Relaxed point defects in ZnSiAl6In8P16 (P-4)

Each is one defect in a periodic cell, named by the atoms that it adds and removes. Nearby atoms may have rearranged, and its site needn't be the most stable one. Unless it was free, the lattice is the bulk crystal's, which may come from another functional.

One In vacancy (Al12In15P32Si2Zn2, charge -2, atomic moments summing to 0.5 μB), loosely relaxed in r2SCAN+rVV10:
63
Lattice="-8.0158 -8.0158 0 8.0158 -8.0158 0 0 -8.0158 11.236" pbc="T T T"
Si 4.013 -12.025 0.015
In -4.002 -8.034 0.101
In 4.006 -8.008 0.101
P -2.165 -11.93 1.345
P 2.175 -4.101 1.346
P 2.186 -12.125 1.373
P 6.133 -8.187 1.422
P -1.877 -8.068 1.428
P -6.14 -7.885 1.404
P 1.874 -7.929 1.413
P -2.172 -3.917 1.381
In -2.012 -14.084 2.789
In -6.003 -9.971 2.805
Al -2.034 -9.98 2.766
Al 2.029 -6.043 2.781
Al 2.13 -14.069 2.868
In 2.135 -9.984 2.896
Al 5.891 -10.018 2.895
In -2.145 -6.026 2.936
P -0.118 -18.165 4.192
P -4.116 -14.132 4.215
P 0.121 -13.925 4.168
P -0.113 -10.135 4.154
P -3.892 -9.913 4.217
P 0.114 -5.889 4.177
P 3.851 -13.941 4.443
P 4.115 -10.095 4.442
In -0.005 -16.037 5.641
Al 3.997 -15.974 5.578
In -4.007 -12.024 5.622
Al 0.043 -12.021 5.588
Al 4.021 -8.062 5.59
In -0.006 -8.016 5.621
Al 7.936 -12.041 5.655
P 5.898 -12.147 6.787
P 2.045 -11.9 6.818
P -1.874 -12.125 7.002
P -6.13 -11.919 7.01
P 2.142 -16.149 7.063
P -2.139 -15.93 7.075
P 2.138 -8.104 7.052
P -2.141 -7.903 7.055
In -1.957 -18.189 8.332
In 2.014 -13.925 8.344
Al 6.04 -13.893 8.335
Al 2.022 -10.102 8.349
Al -1.968 -13.995 8.437
In -1.954 -10.029 8.443
Al 1.97 -18.072 8.451
In -6.06 -14.002 8.462
P -0.158 -22.158 9.823
P 0.088 -17.918 9.823
P -0.075 -14.131 9.801
P 0.162 -9.916 9.803
P -4.09 -18.197 9.867
P 3.911 -18.2 9.884
P -3.897 -13.867 9.888
P 4.126 -13.869 9.871
In 0.029 -20.039 11.155
Zn 0.004 -16.018 11.22
In -0.012 -12.023 11.157
Si 4.01 -12.025 11.211
Zn 0.004 -8.019 11.219

One interstitial P atom (Al12In16P33Si2Zn2, charge +1), loosely relaxed in r2SCAN+rVV10:
65
Lattice="-8.0158 -8.0158 0 8.0158 -8.0158 0 0 -8.0158 11.236" pbc="T T T"
In -3.996 -8.016 0.034
In 3.953 -8.028 0.032
Si -3.99 -4.027 0.004
P 2.171 -12.113 1.303
P -2.179 -11.896 1.322
P 6.12 -8.131 1.257
P -6.152 -7.919 1.268
P 2.165 -4.19 1.26
P -2.163 -3.953 1.347
P -1.88 -8.133 1.366
P 1.836 -7.919 1.357
In -2.149 -14.097 2.641
In -5.921 -10.046 2.586
Al 2.043 -14.075 2.653
Al 5.919 -9.958 2.658
Al 2.004 -6.063 2.75
Al -2.05 -9.983 2.769
In 1.998 -9.991 2.755
In -2.042 -6.079 2.793
P 0.039 -13.941 3.936
P -0.097 -18.021 3.958
P -4.143 -14.133 4.183
P 3.843 -14.129 4.174
P -0.127 -10.182 4.153
P -3.942 -9.925 4.167
P 4.116 -9.912 4.161
P 0.104 -5.819 4.152
P 0.783 -15.986 4.452
Al 0.003 -19.908 5.543
In 4.006 -12.021 5.547
Al 3.997 -8.025 5.55
Al 3.889 -16.037 5.554
Al -0.033 -12.109 5.55
In -4.015 -12.021 5.567
In -0.011 -8 5.587
In 0.081 -16.048 6.805
P 6.117 -12.099 6.93
P 1.886 -11.941 6.924
P -1.915 -12.158 6.96
P -6.122 -11.872 6.955
P 2.136 -8.117 7.009
P -2.174 -7.911 6.964
P -2.347 -15.949 7.249
P 2.497 -16.126 7.475
Al 6.041 -13.998 8.34
In -6.069 -13.983 8.388
Al 1.944 -10.068 8.361
In -1.978 -10.031 8.374
In -2.048 -18.168 8.527
Al 2.036 -18.164 8.544
Al -2.055 -13.939 8.479
In 2.027 -13.851 8.566
P -0.136 -22.16 9.758
P 0.101 -17.932 9.811
P -0.143 -14.156 9.793
P 0.102 -9.92 9.762
P -4.182 -18.226 9.871
P 3.957 -18.245 9.901
P -3.949 -13.845 9.876
P 4.182 -13.845 9.878
In -0.008 -20.069 11.123
In -0.034 -12.022 11.108
Zn -0.002 -8.021 11.112
Zn -0.024 -16.038 11.19
Si 4.021 -12.028 11.208

One interstitial P atom (Al12In16P33Si2Zn2, charge +3), loosely relaxed in r2SCAN+rVV10:
65
Lattice="-8.0158 -8.0158 0 8.0158 -8.0158 0 0 -8.0158 11.236" pbc="T T T"
Zn 0.001 -8.022 0.021
Si -4.009 -4.009 0
P 2.178 -12.098 1.345
P -2.168 -11.883 1.315
P 2.175 -4.16 1.316
P -2.171 -3.943 1.34
P -1.883 -8.122 1.426
P 6.148 -8.117 1.436
P -6.144 -7.919 1.425
P 1.875 -7.917 1.434
P 0.002 -16.06 2.676
Al 2.127 -13.971 2.796
In -2.184 -13.911 2.823
In -5.811 -10.142 2.813
Al 5.876 -10.087 2.789
Al -2.027 -9.992 2.791
In 2.03 -9.99 2.822
In -2.031 -6.047 2.818
Al 2.028 -6.048 2.797
P -0.101 -18.069 4.096
P 0.094 -13.995 4.116
P -0.111 -10.153 4.171
P 0.115 -5.884 4.169
P -4.177 -14.126 4.284
P 3.917 -14.124 4.262
P -3.83 -9.93 4.289
P 4.1 -9.924 4.261
Al 4.015 -16.024 5.647
Al -0.017 -12.005 5.609
In 0.006 -8.019 5.62
Al 0.011 -4.039 5.608
Al -4.011 -16.042 5.65
In -4.008 -12.031 5.688
In 4.006 -12.023 5.657
In -0.003 -16.03 5.83
P -1.885 -12.154 7.022
P 6.133 -12.092 6.997
P -6.135 -11.906 7.012
P 1.878 -11.939 6.993
P 2.175 -16.139 7.109
P -2.173 -15.923 7.119
P 2.124 -8.13 7.057
P -2.116 -7.902 7.051
In -6.071 -14.013 8.424
Al 6.05 -13.982 8.404
Al 1.961 -10.064 8.409
In -1.946 -10.035 8.422
In -1.939 -18.066 8.48
Al 1.973 -18.074 8.464
Al -1.977 -13.989 8.479
In 1.941 -13.993 8.469
P -0.128 -22.123 9.825
P -4.127 -18.227 9.85
P 0.126 -9.939 9.828
P 3.935 -18.208 9.873
P 0.133 -17.899 9.863
P -0.124 -14.173 9.866
P -3.937 -13.851 9.875
P 4.127 -13.855 9.857
In 0.019 -20.02 11.149
In -0.012 -12.047 11.146
Zn -0.001 -8.013 11.059
In -3.891 -16.059 11.2
In 3.882 -16.017 11.212
Si 4.01 -12.028 11.212

One interstitial P atom (Al12In16P33Si2Zn2, charge -1), loosely relaxed in r2SCAN+rVV10:
65
Lattice="-8.0158 -8.0158 0 8.0158 -8.0158 0 0 -8.0158 11.236" pbc="T T T"
Zn -0.01 -16.045 0.038
Zn -0.011 -8.023 0.023
In -4.042 -8.251 0.114
In 3.986 -7.982 0.196
Si 4.02 -11.71 0.277
P -2.191 -11.928 1.361
P -1.891 -8.175 1.42
P -6.144 -7.873 1.419
P 2.16 -4.11 1.352
P 2.11 -12.006 1.469
P 6.146 -8.064 1.469
P 1.835 -7.879 1.465
P -2.106 -3.639 1.584
In -2.101 -5.983 2.672
Al 2.055 -14.01 2.801
In -5.973 -9.977 2.786
Al -2.058 -10.021 2.809
Al 2.009 -6.009 2.831
In -2.032 -14.015 2.853
In 1.961 -9.913 2.922
Al 6.027 -9.818 2.975
P -0.035 -18.152 4.224
P 3.907 -14.127 4.236
P 0.135 -13.9 4.199
P -0.189 -10.185 4.241
P 0.057 -5.894 4.168
P -4.139 -14.12 4.27
P -3.904 -9.932 4.258
P 4.094 -9.888 4.302
In 0.108 -16.047 5.602
In 4.004 -12.028 5.644
Al -3.985 -8.018 5.639
In -0.077 -8.026 5.589
Al -0.013 -4.025 5.609
Al -4.015 -16.017 5.687
Al -0.037 -12.059 5.667
In -4.018 -12.03 5.677
P -2.013 -15.988 6.956
P 6.118 -12.157 7.027
P 1.886 -11.964 7.029
P -6.145 -11.919 7.042
P 2.043 -8.19 6.994
P 2.179 -16.154 7.083
P -1.93 -12.172 7.09
P -2.139 -7.924 7.104
In -1.96 -18.064 8.436
In -6.246 -14.068 8.36
Al -1.975 -14.124 8.425
Al 1.943 -10.087 8.441
Al 1.967 -18.063 8.482
In 1.98 -14.043 8.49
Al 6.011 -14.008 8.478
In -1.992 -10.07 8.526
P -4.055 -14.679 9.365
P -0.099 -14.172 9.849
P -0.174 -22.161 9.905
P -4.12 -18.342 9.856
P 0.105 -17.906 9.854
P 4.107 -13.928 9.926
P 0.115 -9.904 9.872
P 3.875 -18.081 9.955
P -3.04 -13.487 10.844
In -0.002 -20.013 11.186
Si 3.993 -12.1 11.231
In -0.09 -12.032 11.186

One interstitial P atom (Al12In16P33Si2Zn2, charge -3), relaxed in r2SCAN+rVV10:
65
Lattice="-8.0158 -8.0158 0 8.0158 -8.0158 0 0 -8.0158 11.236" pbc="T T T"
In 0.062 -12.028 0.086
In 4.005 -8.05 0.103
In -4.004 -8.019 0.139
P 2.474 -12.092 1.172
P -2.364 -11.967 1.23
P -2.044 -3.948 1.321
P -1.841 -8.216 1.416
P 6.158 -8.138 1.385
P 1.854 -7.911 1.392
P -6.172 -7.805 1.405
P 2.066 -4.082 1.356
In -1.904 -14.05 2.823
Al 1.8 -13.844 2.77
P 0.094 -11.96 2.836
Al -1.786 -10.163 2.819
Al 5.96 -10.012 2.756
In -5.981 -9.911 2.796
In -2.054 -6.111 2.794
Al 2.025 -6.038 2.776
In 1.824 -9.988 2.859
P -0.129 -18.216 4.157
P -4.105 -14.132 4.193
P 3.799 -14.119 4.157
P -3.819 -9.926 4.163
P 4.065 -9.921 4.17
P 0.106 -5.842 4.175
P 0.102 -14.267 4.468
P -0.176 -9.72 4.565
Al -0.005 -12.003 5.319
In -4.017 -12.014 5.589
In 4.005 -12.031 5.579
Al -4.022 -8.013 5.56
Al 3.99 -8.026 5.593
Al -0.01 -4.006 5.603
In -0.026 -16.307 5.81
In -0.029 -7.695 5.893
P -1.846 -12.141 6.882
P 1.849 -11.914 6.889
P 6.102 -12.115 7.014
P -6.119 -11.939 7.011
P 2.186 -16.242 7.09
P -2.189 -16.032 7.1
P 2.179 -8.037 7.12
P -2.244 -7.78 7.131
Al -1.938 -14.019 8.31
In 1.952 -14.016 8.319
Al 1.954 -10.054 8.345
In -1.935 -10.029 8.297
Al 2.019 -18.126 8.493
Al 5.982 -13.921 8.525
In -1.997 -18.11 8.558
In -6.007 -13.962 8.556
P -0.108 -14.166 9.75
P 4.021 -18.207 9.819
P -3.769 -13.91 9.822
P 0.114 -9.891 9.755
P -0.131 -22.122 9.871
P -4.213 -18.199 9.869
P 0.141 -17.956 9.872
P 4.006 -13.871 9.871
Si -3.793 -12.053 11.119
In 0.018 -12.032 11.061
Zn -0.012 -16.016 11.198
Si 3.838 -12.032 11.197
Zn 0.01 -8.033 11.194

One interstitial P atom (Al12In16P33Si2Zn2, charge +2, atomic moments summing to 0.5 μB), loosely relaxed in r2SCAN+rVV10:
65
Lattice="-8.0158 -8.0158 0 8.0158 -8.0158 0 0 -8.0158 11.236" pbc="T T T"
Si 4.003 -12.024 0.015
Zn -0.002 -8.012 0.023
P -2.175 -11.891 1.347
P 2.181 -4.132 1.342
P 2.178 -12.094 1.373
P -1.887 -8.111 1.426
P 6.027 -8.066 1.4
P -6.039 -7.876 1.39
P 1.879 -7.907 1.431
P -2.171 -3.915 1.358
P 0.018 -16.323 2.295
Al 2.061 -13.984 2.829
Al 5.93 -10.053 2.819
Al -2.029 -9.98 2.796
In 2.034 -9.972 2.836
In -2.04 -6.037 2.828
Al 2.039 -6.042 2.806
In -2.102 -13.942 2.868
In -5.861 -10.131 2.89
P -0.111 -18.181 4.22
P 0.102 -13.917 4.184
P -0.114 -10.134 4.181
P 0.114 -5.912 4.176
P -4.159 -14.118 4.283
P 3.899 -14.12 4.263
P -3.825 -9.918 4.303
P 4.113 -9.91 4.268
Al -0.008 -12.011 5.597
In 0.001 -8.023 5.633
Al -0.001 -4.075 5.632
Al -4.006 -16.027 5.664
In -0.004 -16.026 5.694
Al 4.007 -16.013 5.665
In -4.002 -12.03 5.694
In 4.006 -12.018 5.657
P -1.877 -12.136 7.027
P 6.122 -12.125 7.016
P -6.132 -11.924 7.021
P 1.881 -11.92 6.997
P 2.138 -16.139 7.088
P -2.139 -15.916 7.097
P 2.125 -8.125 7.072
P -2.121 -7.899 7.074
In -1.921 -18.066 8.447
Al 1.959 -18.077 8.445
In -6.054 -14.009 8.444
In 1.924 -13.989 8.445
Al 6.026 -13.986 8.434
Al 1.975 -10.062 8.415
In -1.955 -10.041 8.432
Al -1.967 -13.984 8.464
P -0.128 -22.09 9.832
P -4.103 -18.24 9.836
P 0.13 -9.939 9.825
P 3.913 -18.228 9.857
P 0.132 -17.894 9.863
P -0.125 -14.154 9.872
P -3.916 -13.85 9.881
P 4.097 -13.85 9.859
Zn -0.007 -7.998 11.015
In 0.014 -19.997 11.186
In -3.873 -16.079 11.169
In 3.858 -16.033 11.17
In -0.005 -12.035 11.173
Si 4.013 -12.025 11.228

One interstitial P atom (Al12In16P33Si2Zn2, charge -2, atomic moments summing to 0.5 μB), loosely relaxed in r2SCAN+rVV10:
65
Lattice="-8.0158 -8.0158 0 8.0158 -8.0158 0 0 -8.0158 11.236" pbc="T T T"
In 0.037 -12.014 0.053
In 4 -8.05 0.088
In -4.009 -8.033 0.132
P 2.4 -12.082 1.209
P -2.315 -11.974 1.259
P 2.103 -4.087 1.338
P -2.083 -3.946 1.314
P -1.849 -8.208 1.412
P 6.144 -8.148 1.379
P 1.855 -7.897 1.385
P -6.166 -7.81 1.409
Al 5.956 -10.02 2.75
In -1.974 -14.082 2.82
Al 1.865 -13.872 2.796
Al -1.86 -10.123 2.826
In 1.911 -9.957 2.846
In -5.977 -9.925 2.775
In -2.058 -6.103 2.781
Al 2.029 -6.026 2.766
P 0.082 -11.88 2.997
P -0.123 -18.242 4.125
P 0.104 -5.82 4.146
P -4.127 -14.135 4.211
P 3.826 -14.12 4.179
P -3.845 -9.929 4.177
P 4.09 -9.92 4.197
P 0.086 -14.226 4.398
P -0.183 -9.757 4.52
Al -0.015 -12.013 5.405
In -4.018 -12.016 5.598
In 4.007 -12.033 5.597
Al -4.012 -8.018 5.572
Al 4.004 -8.023 5.612
Al -0.011 -4.006 5.601
In -0.026 -16.303 5.726
In 0.033 -7.689 5.825
P -1.864 -12.14 6.917
P 1.855 -11.922 6.912
P 6.11 -12.118 7.012
P -6.124 -11.938 7.005
P 2.163 -16.226 7.06
P -2.16 -16.01 7.085
P 2.187 -8.054 7.123
P -2.187 -7.815 7.088
Al -1.945 -14.019 8.34
In 1.939 -14.027 8.336
In -1.929 -10.027 8.33
Al 1.954 -10.063 8.367
In -1.986 -18.098 8.532
Al 2.006 -18.114 8.47
In -6.022 -13.967 8.542
Al 5.999 -13.946 8.493
P 3.994 -18.208 9.818
P -0.114 -14.161 9.773
P -3.801 -13.917 9.831
P 4.025 -13.893 9.849
P 0.12 -9.885 9.781
P -0.134 -22.125 9.866
P -4.186 -18.213 9.866
P 0.139 -17.942 9.86
Si -3.842 -12.057 11.119
In 0.015 -12.027 11.08
Zn -0.015 -16.02 11.202
Si 3.884 -12.055 11.179
Zn 0.008 -8.017 11.207

One interstitial Al atom (Al13In16P32Si2Zn2, charge +3), relaxed in r2SCAN+rVV10:
65
Lattice="-8.0158 -8.0158 0 8.0158 -8.0158 0 0 -8.0158 11.236" pbc="T T T"
In -3.894 -8.038 0.003
Zn -0.002 -8.023 0.015
In 3.898 -8.003 0
P 2.176 -12.098 1.335
P -2.166 -11.886 1.311
P 2.171 -4.149 1.312
P -2.17 -3.94 1.337
P -1.867 -8.123 1.429
P 6.113 -8.119 1.425
P -6.115 -7.916 1.418
P 1.869 -7.913 1.422
Al 0.004 -16.033 2.793
Al 2.149 -13.982 2.767
In -2.208 -13.934 2.786
In -5.806 -10.114 2.785
Al 5.867 -10.068 2.769
Al -2.023 -9.996 2.791
In 2.026 -9.989 2.812
In -2.026 -6.045 2.814
Al 2.02 -6.041 2.788
P -0.101 -18.065 4.099
P 0.101 -14.001 4.098
P -0.11 -10.165 4.173
P 0.113 -5.872 4.174
P -4.18 -14.121 4.275
P 3.918 -14.125 4.257
P -3.835 -9.934 4.279
P 4.099 -9.931 4.254
Al 4.021 -16.028 5.634
Al -0.014 -12.018 5.615
In -0.001 -8.019 5.62
Al 3.991 -8.028 5.631
Al 0.016 -4.021 5.615
In -4.006 -12.029 5.68
In 4.01 -12.027 5.652
In -0.001 -16.034 5.874
P -1.884 -12.152 7.017
P 6.136 -12.1 6.994
P 1.885 -11.95 6.994
P -6.127 -11.902 7.015
P 2.186 -16.14 7.107
P -2.188 -15.922 7.105
P 2.121 -8.13 7.051
P -2.122 -7.902 7.052
In -6.076 -14.017 8.431
Al 6.056 -13.985 8.41
Al 1.96 -10.063 8.408
In -1.938 -10.033 8.426
In -1.947 -18.068 8.475
Al 1.977 -18.079 8.468
Al -1.983 -13.988 8.474
In 1.947 -13.992 8.48
P -0.129 -22.153 9.837
P 0.13 -9.924 9.832
P -4.128 -18.207 9.855
P 3.936 -18.205 9.87
P 0.129 -17.9 9.855
P -0.129 -14.175 9.859
P -3.937 -13.867 9.878
P 4.128 -13.856 9.859
In 0.017 -20.032 11.13
In -0.014 -12.042 11.132
Zn -0.004 -8.026 11.133
Si -4.007 -12.025 11.229
Si 4.008 -12.024 11.208

One interstitial Al atom (Al13In16P32Si2Zn2, charge +2, atomic moments summing to 0.4 μB), relaxed in r2SCAN+rVV10:
65
Lattice="-8.0158 -8.0158 0 8.0158 -8.0158 0 0 -8.0158 11.236" pbc="T T T"
Zn -0.002 -8.022 0.015
In 3.909 -8.007 0.004
P 2.183 -12.099 1.347
P -2.169 -11.877 1.314
P 2.183 -4.158 1.317
P -2.171 -3.942 1.342
P -1.879 -8.128 1.411
P 6.106 -8.123 1.406
P -6.106 -7.915 1.4
P 1.866 -7.911 1.422
Al 0.003 -16.033 2.785
Al 2.124 -13.996 2.774
In -2.195 -13.942 2.778
In -5.822 -10.106 2.78
Al 5.886 -10.062 2.769
Al -2.027 -9.985 2.788
In 2.03 -9.979 2.813
In -2.031 -6.057 2.805
Al 2.024 -6.052 2.793
P -0.101 -18.08 4.117
P 0.092 -13.988 4.122
P -0.112 -10.151 4.17
P 0.111 -5.88 4.168
P -4.173 -14.122 4.278
P 3.911 -14.126 4.256
P -3.841 -9.93 4.278
P 4.108 -9.926 4.255
Al 4.019 -16.027 5.641
Al -0.023 -12.012 5.597
In 0.006 -8.016 5.612
Al 4.001 -8.025 5.641
Al 0.004 -4.022 5.596
In -4.009 -12.027 5.682
In 4.008 -12.025 5.652
In -0.002 -16.033 5.86
P -1.884 -12.145 7.018
P 6.136 -12.104 6.996
P -6.139 -11.912 7.009
P 1.875 -11.938 6.986
P 2.187 -16.142 7.118
P -2.184 -15.922 7.126
P 2.124 -8.131 7.055
P -2.116 -7.901 7.054
In -6.068 -14.014 8.435
Al 6.05 -13.982 8.417
Al 1.965 -10.067 8.41
In -1.945 -10.036 8.436
In -1.945 -18.078 8.481
Al 1.982 -18.088 8.465
Al -1.981 -13.976 8.476
In 1.954 -13.984 8.473
P -0.127 -22.15 9.836
P 0.132 -9.924 9.833
P -4.122 -18.222 9.853
P 3.931 -18.216 9.874
P 0.136 -17.903 9.855
P -0.123 -14.169 9.857
P -3.926 -13.851 9.875
P 4.127 -13.853 9.861
In 0.02 -20.033 11.144
In -0.007 -12.04 11.144
Zn -0.004 -8.023 11.137
In -3.926 -16.052 11.229
Si -4.004 -12.033 11.225
Si 4.013 -12.023 11.201

One interstitial Si atom (Al12In16P32Si3Zn2, charge +4), loosely relaxed in r2SCAN+rVV10:
65
Lattice="-8.0158 -8.0158 0 8.0158 -8.0158 0 0 -8.0158 11.236" pbc="T T T"
Zn -0.002 -8.022 0.008
P 2.173 -12.095 1.327
P -2.163 -11.871 1.295
P 2.166 -4.164 1.294
P -2.168 -3.945 1.328
P 1.86 -7.919 1.445
P -1.856 -8.119 1.451
P 6.198 -8.109 1.48
P -6.189 -7.931 1.477
Si 0.006 -16.037 2.809
Al 2.155 -13.965 2.762
In -2.236 -13.894 2.779
In -5.774 -10.157 2.784
Al 5.86 -10.087 2.761
Al -2.018 -10.004 2.795
In 2.026 -10.007 2.82
In -2.028 -6.03 2.821
Al 2.013 -6.032 2.793
P -0.089 -18.011 4.049
P 0.087 -14.051 4.045
P -0.11 -10.186 4.177
P 4.101 -9.931 4.249
P 0.109 -5.853 4.177
P -4.19 -14.12 4.277
P 3.915 -14.125 4.254
P -3.823 -9.934 4.285
In 4.013 -12.027 5.642
Al -3.992 -8.008 5.628
In -0.003 -8.02 5.615
Al 3.983 -8.031 5.621
Al -7.993 -12.05 5.654
In -4.003 -12.029 5.679
Al -0.021 -12.011 5.652
In -0.004 -16.032 5.924
P -1.894 -12.162 7.03
P 6.129 -12.088 6.998
P 1.896 -11.96 6.993
P -6.114 -11.893 7.025
P 2.118 -8.132 7.04
P -2.121 -7.9 7.044
P 2.2 -16.137 7.107
P -2.208 -15.925 7.106
In -6.077 -14.024 8.42
Al 6.061 -13.987 8.4
Al 1.953 -10.061 8.394
In -1.938 -10.027 8.418
In -1.951 -18.064 8.483
Al 1.984 -18.07 8.477
Al -1.986 -13.998 8.483
In 1.951 -13.993 8.486
P -0.126 -22.139 9.824
P 0.128 -9.931 9.82
P -4.142 -18.202 9.856
P 3.949 -18.204 9.879
P 0.129 -17.894 9.852
P -0.127 -14.179 9.858
P -3.949 -13.872 9.883
P 4.139 -13.856 9.861
In 0.02 -20.026 11.122
In -0.02 -12.042 11.122
Zn 0 -8.021 11.081
In -3.852 -16.06 11.222
In 3.855 -16.012 11.222
Si -4.008 -12.028 11.234
Si 4.007 -12.023 11.204

One interstitial Si atom (Al12In16P32Si3Zn2, charge +2), loosely relaxed in r2SCAN+rVV10:
65
Lattice="-8.0158 -8.0158 0 8.0158 -8.0158 0 0 -8.0158 11.236" pbc="T T T"
Zn 0.001 -8.021 0.015
In 3.92 -8.006 0.013
P 2.182 -12.101 1.348
P -2.171 -11.881 1.316
P 2.182 -4.159 1.321
P -2.171 -3.938 1.341
P -1.879 -8.124 1.409
P 6.116 -8.113 1.407
P -6.113 -7.922 1.395
P 1.87 -7.914 1.422
Si 0.007 -16.041 2.747
Al 2.12 -13.993 2.781
In -2.183 -13.933 2.799
In -5.826 -10.117 2.796
Al 5.892 -10.064 2.776
Al -2.026 -9.983 2.786
In 2.03 -9.98 2.816
In -2.029 -6.056 2.806
Al 2.023 -6.056 2.794
P -0.1 -18.082 4.122
P 0.09 -13.989 4.131
P -0.111 -10.148 4.17
P 0.111 -5.887 4.17
P -4.175 -14.122 4.278
P 3.913 -14.124 4.255
P -3.836 -9.932 4.28
P 4.109 -9.923 4.255
Al -4.01 -16.039 5.646
Al 4.016 -16.026 5.64
Al -0.018 -12.012 5.594
In 0.006 -8.018 5.616
Al 0.001 -4.026 5.593
In -4.01 -12.029 5.687
In 4.007 -12.022 5.654
In -0.006 -16.033 5.847
P -1.883 -12.147 7.019
P 6.132 -12.103 6.999
P -6.141 -11.912 7.007
P 1.875 -11.935 6.987
P 2.182 -16.141 7.113
P -2.181 -15.923 7.132
P 2.126 -8.131 7.056
P -2.118 -7.903 7.053
In -6.067 -14.011 8.428
Al 6.046 -13.984 8.414
Al 1.965 -10.067 8.41
In -1.952 -10.038 8.432
In -1.943 -18.078 8.484
Al 1.977 -18.083 8.461
Al -1.98 -13.978 8.479
In 1.951 -13.986 8.468
P -0.126 -22.143 9.828
P 0.128 -9.929 9.827
P -4.122 -18.224 9.851
P 3.926 -18.208 9.875
P 0.135 -17.905 9.859
P -0.121 -14.168 9.859
P 4.123 -13.858 9.861
P -3.928 -13.848 9.871
In 0.02 -20.033 11.147
In -0.006 -12.04 11.147
Zn -0.004 -8.022 11.112
In -3.927 -16.05 11.228
Si -4.006 -12.028 11.228
Si 4.011 -12.025 11.205

One interstitial Si atom (Al12In16P32Si3Zn2, charge +3, atomic moments summing to 0.5 μB), loosely relaxed in r2SCAN+rVV10:
65
Lattice="-8.0158 -8.0158 0 8.0158 -8.0158 0 0 -8.0158 11.236" pbc="T T T"
Zn -0.001 -8.022 0.014
P 2.177 -12.097 1.342
P -2.167 -11.877 1.309
P 2.175 -4.161 1.31
P -2.171 -3.942 1.337
P -1.875 -8.122 1.426
P 6.15 -8.112 1.443
P -6.144 -7.925 1.437
P 1.87 -7.915 1.43
Si 0.006 -16.038 2.751
Al 2.14 -13.977 2.778
In -2.211 -13.914 2.796
In -5.8 -10.138 2.796
Al 5.873 -10.077 2.773
Al -2.023 -9.992 2.792
In 2.029 -9.989 2.819
In -2.029 -6.045 2.814
Al 2.02 -6.045 2.795
P -0.096 -18.037 4.082
P 0.09 -14.033 4.087
P -0.11 -10.164 4.172
P 0.111 -5.871 4.172
P -4.183 -14.123 4.282
P 3.916 -14.125 4.259
P -3.829 -9.932 4.286
P 4.104 -9.928 4.256
Al 4.018 -16.025 5.64
Al -0.019 -12.019 5.609
In 0.002 -8.018 5.614
Al 3.996 -8.028 5.639
Al 0.012 -4.02 5.609
In -4.007 -12.029 5.686
In 4.01 -12.025 5.653
In -0.004 -16.035 5.877
P -1.885 -12.157 7.02
P 6.135 -12.094 6.996
P -6.132 -11.901 7.013
P 1.88 -11.947 6.988
P 2.187 -16.139 7.114
P -2.19 -15.925 7.12
P 2.12 -8.131 7.05
P -2.118 -7.902 7.05
In -6.074 -14.015 8.424
Al 6.054 -13.984 8.406
Al 1.959 -10.065 8.402
In -1.942 -10.035 8.423
In -1.945 -18.071 8.484
Al 1.978 -18.077 8.469
Al -1.982 -13.989 8.48
In 1.948 -13.99 8.476
P -0.127 -22.139 9.828
P 0.129 -9.933 9.827
P -4.132 -18.216 9.853
P 3.939 -18.207 9.875
P 0.132 -17.9 9.859
P -0.126 -14.173 9.861
P -3.938 -13.855 9.877
P 4.131 -13.856 9.859
In 0.02 -20.028 11.139
In -0.013 -12.044 11.138
Zn -0.001 -8.021 11.093
In -3.897 -16.054 11.22
In 3.894 -16.017 11.231
Si -4.008 -12.026 11.234
Si 4.01 -12.025 11.206

One interstitial In atom (Al12In17P32Si2Zn2, charge +3), loosely relaxed in r2SCAN+rVV10:
65
Lattice="-8.0158 -8.0158 0 8.0158 -8.0158 0 0 -8.0158 11.236" pbc="T T T"
Zn -0.002 -8.021 0.006
P 2.179 -12.075 1.319
P -2.17 -11.875 1.298
P 2.174 -4.16 1.298
P -2.172 -3.96 1.323
P -1.841 -8.127 1.44
P 6.025 -8.139 1.369
P -6.026 -7.893 1.361
P 1.844 -7.908 1.433
In 0.007 -16.035 2.839
In -2.22 -13.917 2.768
Al 2.178 -13.945 2.754
In -5.792 -10.133 2.769
Al 5.837 -10.102 2.756
Al -2.023 -9.999 2.795
In 2.019 -9.984 2.817
In -2.017 -6.049 2.82
Al 2.021 -6.037 2.793
P -0.124 -18.195 4.137
P 0.123 -13.871 4.132
P -0.115 -10.153 4.181
P 0.118 -5.887 4.183
P -4.178 -14.119 4.276
P 3.928 -14.122 4.26
P -3.835 -9.936 4.28
P 4.088 -9.934 4.26
Al -3.99 -8.013 5.63
In -0.001 -8.02 5.624
Al 3.984 -8.027 5.628
In -4.004 -12.029 5.681
Al -0.015 -11.968 5.658
In 4.011 -12.028 5.656
Al 0.015 -4.075 5.658
In -0.002 -16.037 5.902
P -1.89 -12.132 7.03
P 6.127 -12.12 7.01
P -6.119 -11.92 7.026
P 1.895 -11.934 7.007
P 2.195 -16.141 7.106
P -2.198 -15.919 7.105
P 2.12 -8.129 7.054
P -2.122 -7.903 7.054
In -6.071 -14.028 8.446
Al 6.042 -13.997 8.423
Al 1.972 -10.053 8.419
In -1.944 -10.022 8.442
In -1.94 -18.076 8.461
Al 1.977 -18.088 8.46
Al -1.983 -13.978 8.466
In 1.94 -13.985 8.469
P -0.133 -22.15 9.837
P -4.112 -18.205 9.849
P 0.131 -17.895 9.845
P 0.134 -9.924 9.832
P 3.926 -18.205 9.862
P -0.132 -14.176 9.85
P -3.928 -13.868 9.872
P 4.113 -13.861 9.855
In 0.015 -20.026 11.123
In -0.013 -12.044 11.125
Zn -0.005 -8.024 11.128
In -3.829 -16.057 11.215
In 3.833 -16.019 11.213
Si -4.006 -12.025 11.217
Si 4.008 -12.025 11.196
